Relaxed surfaces of NbGe2 (P6222)

Miller indices refer to the conventional cell with roughly a = 5.0 Å, c = 6.8 Å. A slab's termination, or an adsorbate's site, needn't be the most stable one. Unless it was free, the lattice is the bulk crystal's, which may come from another functional.

A (11-21) slab (30 Ge and 15 Nb atoms), relaxed in r2SCAN:
45
Lattice="8.4092 0 0 3.9863 7.4043 0 0 0 24.9538" pbc="T T F"
Ge 10.73 7.3 7.376
Ge 5.142 2.339 7.491
Ge 3.608 0.21 7.699
Ge 1.799 2.967 7.694
Nb 3.787 4.775 7.672
Nb 9.017 5.357 7.926
Ge 6.435 4.559 7.994
Ge 4.874 7.072 8.121
Nb 7.781 2.138 8.31
Ge 3.805 3.061 9.688
Nb 5.301 0.656 9.808
Ge 10.735 5.627 9.84
Nb 1.97 1.139 10.039
Ge 8.942 3.691 10.149
Ge 7.447 6.085 10.05
Ge 7.853 0.487 10.549
Ge 6.367 3.041 10.457
Nb 4.885 5.429 10.529
Ge 3.781 1.456 12.08
Nb 2.335 3.916 12.123
Ge 9.26 6.376 12.083
Ge 8.937 1.97 12.477
Nb 7.451 4.458 12.477
Ge 5.966 6.942 12.477
Nb 6.366 1.301 12.831
Ge 4.904 3.774 12.87
Ge 3.424 6.266 12.874
Ge 2.347 2.221 14.405
Nb 7.811 7.178 14.425
Ge 9.211 4.74 14.497
Ge 7.418 2.781 14.805
Nb 0.575 0.306 14.915
Ge 6.019 5.233 14.903
Ge 4.864 2.121 15.114
Nb 3.408 4.548 15.145
Ge 10.409 7.006 15.266
Nb 9.337 3.067 16.644
Ge 2.384 0.561 16.833
Nb 5.916 3.505 17.027
Ge 7.843 5.399 16.96
Nb 4.921 0.43 17.281
Ge 7.456 1.323 17.259
Ge 4.603 5.828 17.254
Ge 10.411 5.486 17.463
Ge 3.393 2.917 17.578

A (10-11) slab (18 Ge and 9 Nb atoms), relaxed in r2SCAN:
27
Lattice="4.9795 0 0 2.4897 8.0321 0 0 0 25.7187" pbc="T T F"
Ge 1.353 1.791 7.529
Ge 5.024 7.359 8.025
Ge 3.489 4.34 8.516
Nb 3.842 1.746 8.675
Nb 2.51 6.687 9.266
Ge 1.305 0.878 9.883
Nb 1.205 3.571 9.891
Ge 4.969 5.861 10.277
Ge 3.693 0.166 11.022
Ge 3.696 2.856 11.047
Ge 2.481 5.117 11.648
Nb 3.76 7.396 12.228
Ge 1.262 2.073 12.268
Nb 4.977 4.354 12.859
Nb 3.76 1.313 13.49
Ge 6.242 6.636 13.451
Ge 2.481 3.592 14.071
Ge 1.203 0.511 14.696
Ge 3.696 5.853 14.672
Ge 4.969 2.848 15.441
Nb 6.185 5.138 15.828
Ge 6.284 7.831 15.836
Nb 2.51 2.021 16.452
Nb 3.842 6.963 17.044
Ge 3.489 4.369 17.203
Ge 5.024 1.35 17.693
Ge 6.332 6.918 18.19

A (0001) slab (12 Ge and 6 Nb atoms), relaxed in r2SCAN:
18
Lattice="4.9795 0 0 -2.4897 4.3124 0 0 0 26.0739" pbc="T T F"
Ge 0.078 1.566 7.23
Ge 2.411 2.746 7.23
Nb 2.49 0 7.496
Ge 3.805 0.716 9.586
Ge -1.316 3.596 9.586
Nb 1.245 2.156 9.705
Ge 1.234 0.688 11.905
Nb -1.245 2.156 11.896
Ge 1.256 3.625 11.905
Nb 2.49 0 14.178
Ge -0.021 1.412 14.168
Ge 2.511 2.9 14.168
Nb 1.245 2.156 16.369
Ge 3.772 0.659 16.488
Ge -1.283 3.654 16.488
Nb -1.245 2.156 18.578
Ge 1.317 0.851 18.844
Ge 1.173 3.461 18.844

A (11-20) slab (30 Ge and 15 Nb atoms), relaxed in r2SCAN with the first 18 atoms held:
45
Lattice="6.7763 0 0 0 8.6247 0 0 0 26.0088" pbc="T T F"
Nb 3.388 0 11.15
Ge 3.388 2.904 11.15
Ge 3.388 5.721 11.15
Ge 1.129 0.704 12.419
Nb 5.647 2.156 12.394
Ge 1.129 3.608 12.369
Ge 5.647 5.017 12.369
Nb 1.129 6.469 12.394
Ge 5.647 7.92 12.419
Ge 3.388 1.409 13.639
Nb 3.388 4.312 13.639
Ge 3.388 7.216 13.639
Ge 5.647 0.704 14.859
Nb 1.129 2.156 14.884
Ge 5.647 3.608 14.909
Ge 1.129 5.017 14.909
Nb 5.647 6.469 14.884
Ge 1.129 7.92 14.859
Ge 1.154 0.607 7.428
Ge 1.147 3.624 7.404
Ge 5.629 5.001 7.404
Ge 5.622 8.018 7.428
Nb 5.775 2.164 7.655
Nb 1.002 6.461 7.655
Ge 3.325 1.57 8.49
Ge 3.451 7.055 8.49
Nb 3.388 4.312 8.707
Ge 5.617 0.665 9.86
Nb 1.099 2.159 9.906
Ge 5.652 3.63 9.95
Ge 1.124 4.994 9.95
Nb 5.677 6.466 9.906
Ge 1.159 7.959 9.86
Ge 3.341 2.907 16.146
Ge 3.435 5.717 16.146
Nb 3.388 0 16.232
Nb 5.685 2.148 17.206
Nb 1.091 6.477 17.206
Ge 1.14 0.737 17.446
Ge 5.636 7.888 17.446
Ge 1.097 3.662 17.481
Ge 5.679 4.963 17.481
Nb 3.388 4.312 18.473
Ge 3.481 1.678 18.583
Ge 3.295 6.947 18.583

A (22-43) slab (60 Ge and 30 Nb atoms), relaxed in r2SCAN:
90
Lattice="8.6247 0 0 4.3124 15.4746 0 0 0 24.636" pbc="T T F"
Ge 8.755 1.213 6.823
Ge 6.947 2.999 7.086
Ge 1.738 3.037 7.182
Ge 9.298 5.42 7.404
Ge 3.604 5.546 7.408
Ge 3.686 0.315 7.479
Nb 6.358 0.493 7.562
Nb 4.351 2.993 7.596
Nb 6.471 5.501 7.643
Ge 8.039 7.543 8.31
Ge 5.059 7.505 8.427
Ge 11.33 10.027 8.397
Ge 6.023 10.144 8.374
Ge 7.958 12.651 8.496
Nb 2.179 7.43 8.618
Nb 8.676 10.131 8.623
Ge 4.942 12.541 8.554
Nb 10.8 12.648 8.743
Ge 12.355 14.701 9.365
Ge 2.813 1.735 9.479
Ge 7.937 4.339 9.504
Ge 9.316 14.665 9.516
Nb 8.63 1.791 9.597
Nb 2.169 4.331 9.647
Nb 6.533 14.604 9.631
Ge 5.719 1.806 9.661
Ge 4.998 4.349 9.698
Nb 4.356 8.886 10.548
Ge 9.286 6.349 10.611
Ge 7.215 8.9 10.563
Ge 3.657 11.464 10.619
Ge 3.614 6.33 10.724
Nb 6.477 6.325 10.686
Ge 10.058 8.918 10.703
Nb 6.476 11.511 10.733
Ge 9.309 11.482 10.753
Ge 7.255 0.537 11.705
Nb 10.796 13.46 11.711
Nb 4.318 0.545 11.768
Ge 1.415 0.564 11.763
Ge 3.605 3.118 11.751
Nb 6.494 3.14 11.813
Ge 9.329 3.146 11.792
Ge 4.991 13.496 11.777
Ge 7.9 13.477 11.8
Nb 2.182 5.124 12.823
Ge 5.016 5.118 12.844
Ge 7.9 10.262 12.836
Ge 7.917 5.146 12.885
Ge 2.943 7.727 12.931
Ge 5.727 7.7 12.873
Nb 8.63 7.719 12.868
Ge 4.991 10.242 12.859
Nb 10.796 10.279 12.925
Ge 7.926 1.935 13.912
Nb 6.476 12.228 13.903
Ge 9.309 12.257 13.883
Ge 10.058 14.821 13.933
Nb 2.165 1.939 13.95
Ge 4.974 1.916 14.025
Ge 3.657 12.275 14.017
Ge 7.215 14.839 14.073
Nb 4.356 14.853 14.088
Ge 9.31 3.915 14.938
Nb 6.481 3.933 14.989
Nb 4.318 6.473 15.039
Ge 10.031 6.459 14.974
Nb 6.533 9.135 15.005
Ge 3.624 3.925 15.132
Ge 9.316 9.074 15.12
Ge 7.125 6.529 15.157
Ge 3.73 9.038 15.271
Nb 10.8 11.091 15.893
Nb 6.492 0.834 16.018
Nb 8.676 13.608 16.013
Ge 7.958 11.087 16.14
Ge 4.942 11.198 16.082
Ge 0.747 0.76 16.209
Ge 11.33 13.712 16.239
Ge 3.727 0.721 16.326
Ge 6.023 13.595 16.262
Nb 2.159 2.763 16.993
Nb 8.664 5.272 17.04
Nb 10.67 7.771 17.074
Ge 7.916 2.718 17.228
Ge 4.986 2.844 17.232
Ge 7.998 7.95 17.157
Ge 6.05 5.227 17.454
Ge 2.634 5.265 17.55
Ge 4.443 7.051 17.813
